Relaxed structures from a DFT study of P on Ru's site at the basal ⟨a⟩ edge dislocation in Ru (P63/mmc)

They can include metastable forms and reference structures, such as a clean host or a free molecule. Learned potentials proposed many of the starting structures, and made any amorphous part.

The defect in the dipole's cell (PRu743), relaxed in PBEsol with the first 496 atoms held:
744
Lattice="41.8698 0 0 0.0729 25.5336 2.3305 0 0 9.3219" pbc="T T T"
Ru 9.901 5.577 0.554
Ru 4.471 1.298 0.74
Ru 15.733 1.311 0.733
Ru 7.262 1.406 0.698
Ru 10.095 1.443 0.69
Ru 12.938 1.419 0.696
Ru 4.173 5.471 0.749
Ru 16.022 5.474 0.738
Ru 7.103 5.578 0.681
Ru 13.245 5.621 0.669
Ru 26.88 0.746 0.822
Ru 29.653 0.678 0.839
Ru 32.44 0.684 0.839
Ru 35.215 0.752 0.82
Ru 24.102 0.865 0.804
Ru 37.989 0.869 0.803
Ru 21.319 1.009 0.784
Ru 40.768 1.008 0.784
Ru 1.676 1.15 0.764
Ru 18.534 1.159 0.763
Ru 32.416 4.92 0.789
Ru 35.134 4.976 0.785
Ru 24.264 5.072 0.781
Ru 37.849 5.077 0.781
Ru 21.541 5.201 0.775
Ru 40.57 5.202 0.775
Ru 1.43 5.335 0.768
Ru 18.815 5.339 0.767
Ru 8.628 3.496 1.405
Ru 11.547 3.532 1.365
Ru 0.19 3.17 1.537
Ru 20.036 3.173 1.536
Ru 2.963 3.311 1.514
Ru 17.249 3.324 1.504
Ru 5.788 3.47 1.456
Ru 14.428 3.473 1.461
Ru 36.436 7.144 1.549
Ru 38.963 11.541 1.546
Ru 28.304 2.821 1.577
Ru 31.051 2.791 1.58
Ru 33.801 2.825 1.576
Ru 25.554 2.906 1.566
Ru 36.548 2.911 1.566
Ru 22.799 3.031 1.552
Ru 39.3 3.033 1.553
Ru 39.115 7.257 1.551
Ru 20.35 7.39 1.56
Ru 41.782 7.389 1.557
Ru 2.553 7.53 1.575
Ru 17.712 7.539 1.58
Ru 5.15 7.698 1.622
Ru 15.136 7.723 1.636
Ru 41.578 11.687 1.561
Ru 2.316 11.837 1.58
Ru 17.971 11.848 1.583
Ru 4.92 11.984 1.602
Ru 15.368 11.998 1.605
Ru 7.533 12.089 1.621
Ru 10.146 12.115 1.636
Ru 12.755 12.094 1.623
Ru 41.43 16 1.55
Ru 2.19 16.139 1.56
Ru 4.835 16.262 1.568
Ru 7.493 16.35 1.574
Ru 15.468 16.273 1.569
Ru 10.153 16.38 1.577
Ru 12.812 16.356 1.575
Ru 7.663 7.888 1.708
Ru 12.62 7.874 1.74
Ru 10.159 7.818 1.769
Ru 11.422 5.6 2.842
Ru 8.68 5.588 2.918
Ru 8.665 1.425 3.028
Ru 11.523 1.447 3.008
Ru 14.332 1.374 3.049
Ru 5.598 5.536 3.048
Ru 25.491 0.802 3.143
Ru 36.601 0.806 3.144
Ru 22.711 0.936 3.125
Ru 39.378 0.937 3.123
Ru 0.287 1.079 3.105
Ru 19.927 1.083 3.104
Ru 3.072 1.224 3.084
Ru 17.135 1.235 3.081
Ru 5.876 1.366 3.051
Ru 31.057 4.91 3.119
Ru 33.775 4.941 3.117
Ru 25.622 5.018 3.114
Ru 36.492 5.023 3.114
Ru 22.904 5.135 3.109
Ru 39.209 5.138 3.109
Ru 0.062 5.268 3.103
Ru 20.179 5.269 3.102
Ru 2.804 5.402 3.094
Ru 17.424 5.408 3.087
Ru 14.637 5.551 3.055
Ru 39.031 9.393 3.096
Ru 41.662 9.532 3.106
Ru 2.405 9.682 3.123
Ru 17.877 9.694 3.126
Ru 41.514 13.845 3.095
Ru 2.259 13.991 3.11
Ru 4.883 14.128 3.126
Ru 15.413 14.139 3.127
Ru 7.516 14.218 3.138
Ru 12.781 14.225 3.141
Ru 10.149 14.255 3.145
Ru 41.309 18.143 3.099
Ru 2.106 18.274 3.105
Ru 18.208 18.285 3.106
Ru 4.784 18.389 3.108
Ru 15.529 18.399 3.109
Ru 7.47 18.469 3.11
Ru 10.157 18.503 3.111
Ru 12.845 18.476 3.11
Ru 38.25 22.219 3.148
Ru 41.029 22.362 3.119
Ru 1.918 22.499 3.104
Ru 18.419 22.509 3.104
Ru 4.67 22.621 3.091
Ru 15.664 22.633 3.09
Ru 7.418 22.709 3.08
Ru 10.166 22.745 3.076
Ru 12.916 22.717 3.08
Ru 28.269 0.706 3.165
Ru 31.045 0.668 3.172
Ru 33.83 0.711 3.159
Ru 4.992 9.849 3.151
Ru 15.295 9.866 3.158
Ru 7.577 9.971 3.202
Ru 10.145 9.992 3.228
Ru 12.716 9.982 3.209
Ru 10.095 3.496 3.707
Ru 12.965 3.523 3.729
Ru 4.374 3.387 3.818
Ru 15.847 3.402 3.819
Ru 7.219 3.535 3.766
Ru 6.004 24.78 3.836
Ru 14.339 24.794 3.835
Ru 8.776 24.852 3.818
Ru 11.563 24.857 3.816
Ru 29.679 2.797 3.911
Ru 32.426 2.8 3.909
Ru 26.929 2.857 3.902
Ru 35.174 2.863 3.902
Ru 24.178 2.965 3.89
Ru 37.924 2.969 3.89
Ru 21.42 3.101 3.875
Ru 40.679 3.101 3.876
Ru 1.574 3.241 3.858
Ru 18.645 3.248 3.851
Ru 35.094 7.098 3.878
Ru 37.776 7.198 3.88
Ru 40.451 7.322 3.884
Ru 1.236 7.458 3.894
Ru 19.028 7.463 3.896
Ru 3.858 7.61 3.922
Ru 16.419 7.627 3.931
Ru 40.271 11.614 3.884
Ru 1.012 11.762 3.901
Ru 3.618 11.914 3.922
Ru 16.671 11.926 3.925
Ru 6.225 12.043 3.942
Ru 14.065 12.057 3.946
Ru 40.121 15.926 3.873
Ru 0.873 16.07 3.886
Ru 3.511 16.205 3.895
Ru 16.792 16.215 3.895
Ru 6.163 16.311 3.901
Ru 14.141 16.321 3.902
Ru 8.823 16.374 3.906
Ru 11.482 16.376 3.906
Ru 39.795 20.197 3.889
Ru 0.649 20.329 3.881
Ru 3.369 20.455 3.876
Ru 16.955 20.466 3.876
Ru 6.086 20.557 3.871
Ru 8.803 20.618 3.868
Ru 11.521 20.618 3.868
Ru 14.239 20.567 3.871
Ru 36.747 24.236 3.919
Ru 39.541 24.381 3.892
Ru 0.451 24.524 3.873
Ru 19.899 24.53 3.872
Ru 3.228 24.663 3.855
Ru 17.116 24.674 3.852
Ru 6.408 7.809 3.983
Ru 13.884 7.835 4.021
Ru 8.841 12.116 3.961
Ru 11.449 12.112 3.962
Ru 8.9 7.882 4.086
Ru 11.399 7.853 4.086
Ru 10.269 5.571 5.209
Ru 13.051 5.58 5.301
Ru 21.319 1.009 5.445
Ru 40.768 1.008 5.445
Ru 1.677 1.151 5.426
Ru 18.533 1.158 5.423
Ru 4.471 1.296 5.399
Ru 15.732 1.314 5.398
Ru 7.263 1.408 5.362
Ru 10.099 1.441 5.35
Ru 12.938 1.415 5.354
Ru 32.417 4.917 5.449
Ru 35.133 4.976 5.447
Ru 24.264 5.072 5.442
Ru 37.85 5.078 5.442
Ru 21.542 5.2 5.436
Ru 40.57 5.203 5.437
Ru 1.424 5.335 5.429
Ru 18.805 5.34 5.428
Ru 4.2 5.466 5.408
Ru 16.055 5.485 5.403
Ru 6.974 5.611 5.356
Ru 37.711 9.328 5.423
Ru 40.349 9.462 5.431
Ru 1.101 9.605 5.444
Ru 19.177 9.613 5.447
Ru 40.21 13.77 5.416
Ru 0.951 13.918 5.433
Ru 3.57 14.062 5.449
Ru 39.986 18.074 5.423
Ru 0.77 18.21 5.434
Ru 3.444 18.335 5.437
Ru 16.87 18.346 5.438
Ru 6.126 18.435 5.439
Ru 14.188 18.442 5.44
Ru 8.813 18.493 5.441
Ru 11.502 18.498 5.441
Ru 0.54 22.431 5.442
Ru 19.799 22.439 5.442
Ru 3.295 22.563 5.428
Ru 17.041 22.574 5.428
Ru 6.044 22.671 5.416
Ru 8.793 22.734 5.408
Ru 11.54 22.739 5.406
Ru 14.29 22.681 5.415
Ru 26.879 0.745 5.482
Ru 29.655 0.68 5.501
Ru 32.442 0.682 5.499
Ru 35.215 0.753 5.481
Ru 24.102 0.865 5.465
Ru 37.99 0.869 5.463
Ru 3.703 9.761 5.466
Ru 16.585 9.782 5.469
Ru 6.28 9.925 5.505
Ru 14.003 9.938 5.516
Ru 16.725 14.076 5.45
Ru 6.198 14.183 5.463
Ru 8.833 14.246 5.474
Ru 14.098 14.19 5.466
Ru 11.465 14.251 5.474
Ru 36.843 22.145 5.501
Ru 39.644 22.291 5.46
Ru 8.864 9.995 5.552
Ru 11.425 9.997 5.553
Ru 8.654 3.524 6.037
Ru 5.778 3.46 6.131
Ru 11.563 3.492 6.06
Ru 14.411 3.491 6.104
Ru 10.173 24.868 6.145
Ru 28.303 2.821 6.237
Ru 31.052 2.791 6.241
Ru 33.8 2.825 6.238
Ru 25.555 2.905 6.227
Ru 36.549 2.911 6.227
Ru 22.8 3.03 6.213
Ru 39.301 3.033 6.214
Ru 0.189 3.17 6.199
Ru 20.034 3.174 6.195
Ru 2.968 3.313 6.171
Ru 17.253 3.323 6.17
Ru 36.436 7.144 6.209
Ru 39.115 7.258 6.212
Ru 20.35 7.39 6.219
Ru 41.782 7.389 6.219
Ru 2.556 7.528 6.234
Ru 17.717 7.541 6.242
Ru 38.963 11.541 6.207
Ru 41.578 11.687 6.222
Ru 2.316 11.837 6.241
Ru 17.971 11.849 6.244
Ru 41.43 15.999 6.211
Ru 2.19 16.139 6.221
Ru 4.835 16.262 6.229
Ru 7.493 16.349 6.235
Ru 15.468 16.273 6.23
Ru 10.152 16.38 6.238
Ru 12.812 16.356 6.235
Ru 38.414 20.13 6.224
Ru 41.158 20.264 6.215
Ru 2.01 20.394 6.209
Ru 18.316 20.404 6.209
Ru 4.727 20.509 6.204
Ru 15.597 20.52 6.204
Ru 7.445 20.594 6.2
Ru 10.162 20.626 6.198
Ru 12.879 20.6 6.2
Ru 38.146 24.308 6.234
Ru 21.291 24.456 6.213
Ru 40.931 24.453 6.213
Ru 1.84 24.595 6.194
Ru 18.507 24.604 6.193
Ru 4.617 24.726 6.174
Ru 15.727 24.736 6.174
Ru 7.388 24.823 6.159
Ru 12.949 24.831 6.153
Ru 5.148 7.696 6.282
Ru 15.139 7.734 6.302
Ru 4.92 11.984 6.263
Ru 15.369 11.998 6.266
Ru 7.533 12.088 6.28
Ru 10.145 12.115 6.297
Ru 12.755 12.094 6.286
Ru 35.341 24.166 6.268
Ru 10.139 7.82 6.431
Ru 7.669 7.877 6.381
Ru 12.633 7.89 6.387
Ru 8.727 5.606 7.514
Ru 11.46 5.591 7.553
Ru 3.073 1.223 7.745
Ru 17.135 1.237 7.741
Ru 5.872 1.363 7.715
Ru 8.673 1.441 7.674
Ru 11.529 1.432 7.689
Ru 14.325 1.382 7.705
Ru 5.578 5.539 7.727
Ru 14.614 5.551 7.693
Ru 7.418 22.709 7.742
Ru 10.167 22.744 7.737
Ru 12.915 22.716 7.74
Ru 28.265 0.705 7.822
Ru 31.051 0.667 7.833
Ru 33.826 0.711 7.824
Ru 25.493 0.8 7.807
Ru 36.601 0.808 7.803
Ru 22.712 0.935 7.785
Ru 39.378 0.937 7.785
Ru 0.286 1.079 7.766
Ru 19.926 1.083 7.765
Ru 31.057 4.91 7.78
Ru 33.775 4.941 7.779
Ru 25.622 5.018 7.775
Ru 36.492 5.023 7.775
Ru 22.904 5.135 7.77
Ru 39.209 5.138 7.77
Ru 0.06 5.268 7.764
Ru 20.178 5.269 7.763
Ru 2.807 5.401 7.752
Ru 17.427 5.41 7.752
Ru 39.031 9.393 7.757
Ru 41.662 9.532 7.768
Ru 2.405 9.682 7.783
Ru 17.878 9.694 7.788
Ru 4.992 9.846 7.812
Ru 15.296 9.871 7.82
Ru 41.515 13.844 7.756
Ru 2.259 13.991 7.771
Ru 4.883 14.127 7.786
Ru 15.413 14.14 7.789
Ru 7.516 14.219 7.8
Ru 12.781 14.225 7.801
Ru 10.149 14.255 7.806
Ru 41.309 18.143 7.761
Ru 2.105 18.275 7.767
Ru 18.207 18.285 7.767
Ru 4.785 18.389 7.769
Ru 15.53 18.399 7.77
Ru 7.469 18.47 7.771
Ru 10.158 18.503 7.772
Ru 12.845 18.476 7.771
Ru 38.255 22.221 7.804
Ru 41.028 22.362 7.781
Ru 1.919 22.499 7.765
Ru 18.419 22.508 7.765
Ru 4.671 22.622 7.751
Ru 15.664 22.633 7.752
Ru 7.572 9.978 7.861
Ru 10.147 9.992 7.889
Ru 12.711 9.979 7.872
Ru 7.233 3.523 8.403
Ru 10.09 3.501 8.373
Ru 12.978 3.547 8.415
Ru 21.419 3.101 8.536
Ru 40.678 3.101 8.538
Ru 1.576 3.241 8.517
Ru 18.647 3.249 8.515
Ru 4.365 3.387 8.488
Ru 15.836 3.402 8.469
Ru 35.094 7.1 8.539
Ru 37.776 7.197 8.541
Ru 40.451 7.322 8.545
Ru 40.271 11.614 8.545
Ru 40.12 15.926 8.534
Ru 0.873 16.071 8.547
Ru 39.789 20.197 8.549
Ru 0.649 20.33 8.542
Ru 3.37 20.455 8.537
Ru 16.956 20.466 8.537
Ru 6.086 20.557 8.532
Ru 8.803 20.615 8.529
Ru 11.521 20.622 8.529
Ru 14.238 20.566 8.532
Ru 0.45 24.524 8.534
Ru 19.899 24.531 8.533
Ru 3.229 24.663 8.515
Ru 17.116 24.675 8.513
Ru 6.003 24.781 8.498
Ru 8.778 24.85 8.479
Ru 14.338 24.793 8.495
Ru 11.565 24.858 8.479
Ru 29.678 2.797 8.571
Ru 32.425 2.8 8.572
Ru 26.929 2.857 8.563
Ru 35.175 2.863 8.563
Ru 24.178 2.964 8.551
Ru 37.923 2.969 8.551
Ru 1.237 7.458 8.554
Ru 19.03 7.463 8.559
Ru 3.858 7.607 8.583
Ru 16.42 7.631 8.595
Ru 1.012 11.762 8.562
Ru 3.618 11.912 8.583
Ru 16.671 11.928 8.587
Ru 6.224 12.047 8.604
Ru 8.841 12.112 8.62
Ru 11.449 12.118 8.625
Ru 14.064 12.053 8.607
Ru 3.511 16.204 8.556
Ru 16.792 16.216 8.557
Ru 6.163 16.312 8.562
Ru 14.141 16.32 8.564
Ru 8.823 16.373 8.567
Ru 11.483 16.377 8.567
Ru 36.747 24.234 8.578
Ru 39.541 24.382 8.554
Ru 6.411 7.811 8.66
Ru 13.888 7.837 8.66
Ru 8.905 7.877 8.739
Ru 11.405 7.865 8.753
Ru 37.71 9.328 10.084
Ru 40.349 9.461 10.092
Ru 1.102 9.605 10.105
Ru 19.177 9.613 10.107
Ru 3.701 9.763 10.126
Ru 16.581 9.779 10.133
Ru 40.21 13.77 10.077
Ru 0.951 13.918 10.094
Ru 3.57 14.063 10.11
Ru 16.725 14.075 10.112
Ru 6.198 14.181 10.124
Ru 8.833 14.248 10.134
Ru 11.465 14.249 10.136
Ru 14.098 14.192 10.126
Ru 39.985 18.074 10.086
Ru 0.77 18.21 10.094
Ru 3.444 18.335 10.098
Ru 16.87 18.346 10.099
Ru 6.126 18.434 10.101
Ru 14.188 18.444 10.101
Ru 8.813 18.495 10.102
Ru 11.502 18.497 10.102
Ru 39.642 22.291 10.123
Ru 0.54 22.431 10.102
Ru 19.8 22.439 10.104
Ru 3.295 22.563 10.089
Ru 17.041 22.575 10.089
Ru 6.044 22.671 10.077
Ru 8.793 22.735 10.068
Ru 11.541 22.739 10.069
Ru 14.289 22.68 10.076
Ru 6.283 9.923 10.167
Ru 14.004 9.938 10.177
Ru 8.863 10.001 10.21
Ru 11.424 9.991 10.218
Ru 36.852 22.145 10.153
Ru 4.617 24.724 10.837
Ru 15.725 24.739 10.833
Ru 7.392 24.823 10.816
Ru 12.953 24.833 10.817
Ru 10.167 24.869 10.807
Ru 38.411 20.131 10.888
Ru 41.159 20.264 10.876
Ru 2.01 20.394 10.87
Ru 18.316 20.404 10.87
Ru 4.728 20.509 10.865
Ru 15.597 20.52 10.865
Ru 7.445 20.593 10.861
Ru 10.162 20.626 10.859
Ru 12.88 20.6 10.861
Ru 35.346 24.169 10.926
Ru 38.145 24.309 10.896
Ru 21.292 24.456 10.874
Ru 40.932 24.453 10.874
Ru 1.84 24.595 10.855
Ru 18.506 24.604 10.854
Ru 29.699 4.913 0.788
Ru 26.982 4.968 0.786
Ru 31.062 7.032 1.546
Ru 25.691 7.136 1.548
Ru 28.376 7.065 1.546
Ru 33.75 7.067 1.546
Ru 28.436 11.318 1.511
Ru 31.067 11.28 1.508
Ru 33.698 11.321 1.514
Ru 25.806 11.391 1.527
Ru 36.333 11.409 1.529
Ru 23.184 11.531 1.545
P 28.475 15.459 1.503
Ru 25.939 15.639 1.507
Ru 33.608 15.559 1.45
Ru 36.209 15.688 1.502
Ru 23.368 15.839 1.527
Ru 38.812 15.85 1.534
Ru 20.744 16.003 1.549
Ru 23.013 7.252 1.55
Ru 20.575 11.691 1.562
Ru 18.113 16.15 1.561
Ru 28.567 17.678 2.905
Ru 31.073 17.707 2.893
Ru 33.545 17.656 2.928
Ru 28.455 13.415 3.037
Ru 31.063 13.426 3.009
Ru 33.678 13.452 3.033
Ru 26.058 17.77 3.003
Ru 36.066 17.839 3.038
Ru 28.341 4.936 3.118
Ru 28.408 9.179 3.081
Ru 31.067 9.159 3.077
Ru 33.727 9.189 3.082
Ru 25.753 9.267 3.087
Ru 36.384 9.273 3.088
Ru 23.107 9.386 3.095
Ru 20.482 9.534 3.108
Ru 25.845 13.523 3.055
Ru 36.293 13.551 3.053
Ru 23.248 13.683 3.072
Ru 38.902 13.696 3.076
Ru 20.645 13.847 3.094
Ru 18.035 14.002 3.112
Ru 23.504 17.996 3.081
Ru 38.662 18.002 3.084
Ru 20.873 18.148 3.1
Ru 23.974 22.209 3.149
Ru 21.189 22.363 3.124
Ru 26.832 22.016 3.222
Ru 35.443 22.075 3.188
Ru 32.571 22.008 3.277
Ru 29.686 22.074 3.277
Ru 29.757 11.277 3.842
Ru 32.383 11.295 3.838
Ru 32.342 15.545 3.751
Ru 27.2 15.593 3.801
Ru 29.785 15.556 3.757
Ru 34.93 15.612 3.81
Ru 24.628 15.746 3.848
Ru 37.512 15.772 3.849
Ru 29.719 7.034 3.876
Ru 32.406 7.043 3.876
Ru 27.032 7.09 3.877
Ru 24.351 7.191 3.879
Ru 21.678 7.319 3.885
Ru 27.117 11.334 3.853
Ru 35.018 11.356 3.852
Ru 24.492 11.458 3.867
Ru 37.649 11.473 3.868
Ru 21.878 11.611 3.883
Ru 19.272 11.769 3.904
Ru 22.044 15.923 3.871
Ru 19.428 16.079 3.887
Ru 25.162 20.039 3.915
Ru 37.019 20.067 3.909
Ru 22.423 20.198 3.89
Ru 19.679 20.338 3.882
Ru 25.494 24.217 3.922
Ru 22.689 24.378 3.895
Ru 28.294 19.937 4.046
Ru 34.242 19.923 3.962
Ru 28.277 24.12 3.967
Ru 31.135 24.104 3.97
Ru 33.956 24.127 3.955
Ru 30.997 19.971 4.106
Ru 27.337 17.711 5.249
Ru 29.812 17.702 5.232
Ru 32.312 17.667 5.194
Ru 29.767 13.424 5.347
Ru 32.37 13.426 5.349
Ru 34.804 17.726 5.337
Ru 29.699 4.917 5.449
Ru 26.981 4.97 5.447
Ru 27.079 9.21 5.415
Ru 29.739 9.158 5.41
Ru 32.398 9.164 5.41
Ru 35.057 9.225 5.415
Ru 24.427 9.32 5.422
Ru 21.793 9.459 5.431
Ru 27.152 13.468 5.37
Ru 34.988 13.495 5.374
Ru 24.55 13.609 5.395
Ru 37.599 13.62 5.395
Ru 21.948 13.768 5.414
Ru 19.341 13.926 5.434
Ru 24.805 17.906 5.393
Ru 37.357 17.924 5.393
Ru 22.198 18.073 5.422
Ru 19.544 18.218 5.434
Ru 25.382 22.126 5.501
Ru 22.577 22.289 5.468
Ru 28.251 22.024 5.596
Ru 31.142 22.048 5.608
Ru 34.006 22.002 5.551
Ru 31.052 15.548 6.078
Ru 28.496 15.554 6.086
Ru 33.629 15.567 6.112
Ru 31.063 7.033 6.207
Ru 25.691 7.137 6.209
Ru 28.375 7.058 6.209
Ru 33.751 7.067 6.207
Ru 23.012 7.252 6.212
Ru 28.438 11.31 6.173
Ru 31.07 11.283 6.169
Ru 33.701 11.321 6.176
Ru 25.806 11.391 6.188
Ru 36.335 11.408 6.19
Ru 23.185 11.534 6.206
Ru 20.575 11.691 6.224
Ru 25.939 15.667 6.162
Ru 36.22 15.686 6.164
Ru 23.347 15.84 6.194
Ru 38.813 15.851 6.194
Ru 20.741 16.003 6.21
Ru 18.113 16.149 6.222
Ru 23.803 20.129 6.233
Ru 21.043 20.268 6.216
Ru 24.088 24.299 6.238
Ru 26.584 19.975 6.272
Ru 35.622 19.997 6.271
Ru 29.7 24.09 6.313
Ru 32.557 24.115 6.29
Ru 26.885 24.165 6.271
Ru 32.559 19.952 6.406
Ru 29.81 19.957 6.452
Ru 28.588 17.67 7.538
Ru 31.068 17.714 7.516
Ru 33.558 17.65 7.616
Ru 28.408 9.185 7.743
Ru 31.068 9.155 7.738
Ru 33.726 9.188 7.744
Ru 25.751 9.259 7.747
Ru 36.384 9.273 7.75
Ru 28.465 13.436 7.68
Ru 31.064 13.427 7.679
Ru 25.849 13.53 7.71
Ru 33.678 13.45 7.694
Ru 36.295 13.551 7.715
Ru 23.251 13.685 7.735
Ru 38.903 13.696 7.738
Ru 26.088 17.809 7.702
Ru 36.069 17.832 7.695
Ru 23.515 17.996 7.739
Ru 38.666 18 7.744
Ru 28.34 4.936 7.778
Ru 23.108 9.385 7.756
Ru 20.482 9.534 7.768
Ru 20.647 13.848 7.756
Ru 18.035 14.002 7.773
Ru 20.874 18.147 7.76
Ru 23.977 22.21 7.819
Ru 21.186 22.365 7.783
Ru 32.598 22.05 7.912
Ru 26.805 22.061 7.861
Ru 35.434 22.065 7.86
Ru 29.68 21.995 7.962
Ru 32.34 15.537 8.423
Ru 27.226 15.588 8.428
Ru 29.777 15.574 8.405
Ru 29.719 7.035 8.537
Ru 32.407 7.041 8.537
Ru 27.033 7.088 8.538
Ru 24.35 7.19 8.541
Ru 21.678 7.319 8.545
Ru 27.122 11.339 8.507
Ru 29.754 11.28 8.495
Ru 32.383 11.303 8.503
Ru 35.018 11.358 8.514
Ru 24.495 11.458 8.528
Ru 37.649 11.472 8.529
Ru 21.88 11.611 8.546
Ru 34.926 15.612 8.47
Ru 24.648 15.753 8.506
Ru 37.514 15.769 8.513
Ru 22.05 15.924 8.534
Ru 19.431 16.078 8.548
Ru 19.682 20.337 8.543
Ru 19.273 11.769 8.564
Ru 34.123 19.963 8.633
Ru 25.213 20.057 8.582
Ru 37.047 20.061 8.569
Ru 22.407 20.196 8.552
Ru 28.286 24.118 8.623
Ru 31.124 24.091 8.628
Ru 33.961 24.134 8.621
Ru 25.489 24.223 8.589
Ru 22.687 24.377 8.556
Ru 27.966 19.889 8.654
Ru 31.347 19.938 8.757
Ru 29.848 17.933 9.756
Ru 32.289 17.636 9.908
Ru 29.753 13.392 10.005
Ru 32.351 13.441 10.02
Ru 27.173 13.474 10.037
Ru 34.984 13.494 10.034
Ru 24.551 13.6 10.049
Ru 27.412 17.586 10.012
Ru 34.792 17.729 9.972
Ru 24.839 17.903 10.034
Ru 27.079 9.216 10.074
Ru 29.736 9.157 10.07
Ru 32.397 9.163 10.07
Ru 35.056 9.225 10.076
Ru 24.427 9.318 10.083
Ru 21.792 9.458 10.092
Ru 37.596 13.623 10.058
Ru 21.951 13.771 10.077
Ru 19.343 13.926 10.095
Ru 37.356 17.924 10.058
Ru 22.203 18.071 10.082
Ru 19.548 18.218 10.096
Ru 22.575 22.286 10.126
Ru 28.239 21.986 10.226
Ru 33.992 22.017 10.232
Ru 25.4 22.126 10.18
Ru 31.147 22.036 10.261
Ru 30.947 15.585 10.737
Ru 26.634 19.951 10.949
Ru 35.627 19.997 10.914
Ru 23.803 20.12 10.887
Ru 21.047 20.267 10.877
Ru 26.897 24.15 10.941
Ru 24.088 24.295 10.9
Ru 29.693 24.102 10.95
Ru 32.551 24.098 10.965
Ru 32.573 19.934 11.096
Ru 29.746 19.979 11.128
